Relaxed structures from a DFT study of the aqueous cleavage of the Si-N bond of Si(OSiH3)3-NHSiH3 (a cluster model of silicon oxynitride) by OH⁻; 3 further explicit waters

They can include metastable forms and fragments. Learned potentials proposed many of the starting structures.

The reactants' complex (20 H, 1 N, 7 O and 5 Si atoms, charge -1, singlet), relaxed in B3LYP-D4 in a continuum of water:
33
pbc="F F F"
Si 3.467 1.131 1.488
O 2.071 1.15 0.619
Si 0.664 0.441 0.223
O -0.588 1.254 0.9
Si -1.268 2.762 0.783
O 0.627 -1.059 0.865
Si 0.505 -1.906 2.28
N 0.539 0.44 -1.461
Si 1.815 0.538 -2.621
O -2.782 -0.696 1.477
O -2.24 0.239 -2.377
O -0.369 -2.965 -1.28
O -2.698 -1.817 -0.894
H 3.435 0.016 2.465
H 3.597 2.421 2.204
H 4.609 0.954 0.562
H -0.201 3.784 0.67
H -2.066 2.983 2.008
H -2.145 2.817 -0.411
H -0.461 -3.009 2.091
H 1.836 -2.463 2.612
H 0.056 -1.007 3.37
H -2.066 -0.043 1.418
H 2.278 1.931 -2.861
H 2.99 -0.244 -2.162
H 1.324 -0.012 -3.908
H -2.776 -1.148 0.57
H -2.481 -0.572 -1.796
H -1.29 -2.566 -1.149
H -0.42 0.362 -1.841
H 0.2 -2.385 -0.748
H -2.675 0.994 -1.955
H -3.485 -2.323 -1.14

The products' complex (20 H, 1 N, 7 O and 5 Si atoms, charge -1, singlet), relaxed in B3LYP-D4 in a continuum of water:
33
pbc="F F F"
Si -1.065 -2.792 2.8
O -0.906 -2.161 1.291
Si -0.852 -0.716 0.5
O 0.693 -0.159 0.648
Si 2.155 -0.388 1.35
O -1.787 0.315 1.38
Si -1.828 1.716 2.23
N 0.571 1.154 -2.291
Si 1.053 2.427 -1.21
O 0.249 -2.539 -2.421
O 2.498 -0.8 -2.789
O -1.293 -0.821 -1.009
O -3.012 0.982 -1.93
H -2.481 -3.161 3.048
H -0.635 -1.807 3.824
H -0.22 -4.005 2.895
H 3.182 -0.603 0.302
H 2.112 -1.576 2.24
H 2.517 0.806 2.15
H -0.466 2.099 2.678
H -2.39 2.804 1.393
H -2.696 1.52 3.416
H 1.07 -2.024 -2.565
H 1.362 3.617 -2.045
H 0.009 2.799 -0.221
H 2.28 2.06 -0.464
H -0.338 -1.918 -1.912
H 3.069 -0.836 -2.006
H 1.883 -0.031 -2.619
H -0.08 0.455 -1.903
H 0.206 1.474 -3.189
H -2.363 0.308 -1.573
H -2.498 1.799 -1.999

An intermediate (20 H, 1 N, 7 O and 5 Si atoms, charge -1, singlet), relaxed in B3LYP-D4 in a continuum of water:
33
pbc="F F F"
Si 2.313 2.359 0.424
O 1.449 1.204 -0.347
Si -0.072 0.425 0.22
O -1.562 -0.359 0.753
Si -3.119 -0.509 0.324
O -0.189 1.594 1.432
Si -1.143 1.738 2.756
N 0.776 -1.074 0.541
Si 0.07 -2.4 1.403
O 2.493 0.31 -2.678
O 1.365 -2.174 -2.141
O -0.8 0.78 -1.273
O -1.172 -1.364 -3.048
H 3.565 2.555 -0.358
H 2.709 1.969 1.803
H 1.625 3.675 0.483
H -3.306 -1.451 -0.811
H -3.88 -1.045 1.485
H -3.735 0.79 -0.062
H -2.575 1.919 2.409
H -1.015 0.576 3.67
H -0.689 2.953 3.48
H 1.106 -1.905 -1.231
H 1.181 -3.372 1.629
H -0.969 -3.119 0.625
H -0.483 -2.078 2.743
H 1.793 -1.01 0.576
H 1.833 -1.37 -2.464
H 2.023 0.776 -3.386
H 2.11 0.671 -1.835
H -0.221 1.31 -1.839
H -1.174 -0.595 -2.436
H -0.305 -1.78 -2.847

An intermediate (20 H, 1 N, 7 O and 5 Si atoms, charge -1, singlet), relaxed in B3LYP-D4 in a continuum of water:
33
pbc="F F F"
Si 1.859 -1.111 2.425
O 1.115 -0.131 1.334
Si -0.055 -0.466 0.184
O -1.666 -0.361 0.648
Si -2.68 -1.491 1.281
O -0.008 -2.179 0.502
Si 0.36 -3.497 -0.379
N -0.204 1.542 -0.006
Si -0.991 2.368 1.366
O 0.374 -0.624 -1.393
O 0.949 1.356 -2.944
O 2.478 2.403 -1.125
O -1.493 2.161 -2.672
H 2.674 -2.168 1.777
H 0.892 -1.742 3.356
H 2.77 -0.244 3.214
H -2.181 -2.031 2.569
H -2.936 -2.612 0.343
H -3.967 -0.795 1.533
H 0.236 -4.687 0.504
H 1.752 -3.463 -0.903
H -0.561 -3.686 -1.532
H 1.964 1.991 -1.899
H -0.397 3.723 1.487
H -2.432 2.495 1.068
H -0.769 1.634 2.625
H 0.74 1.917 -0.191
H -0.537 1.888 -2.893
H 1.295 1.064 -3.799
H 0.593 0.166 -2.005
H 3.086 1.71 -0.83
H -0.744 1.749 -0.863
H -1.515 3.123 -2.781
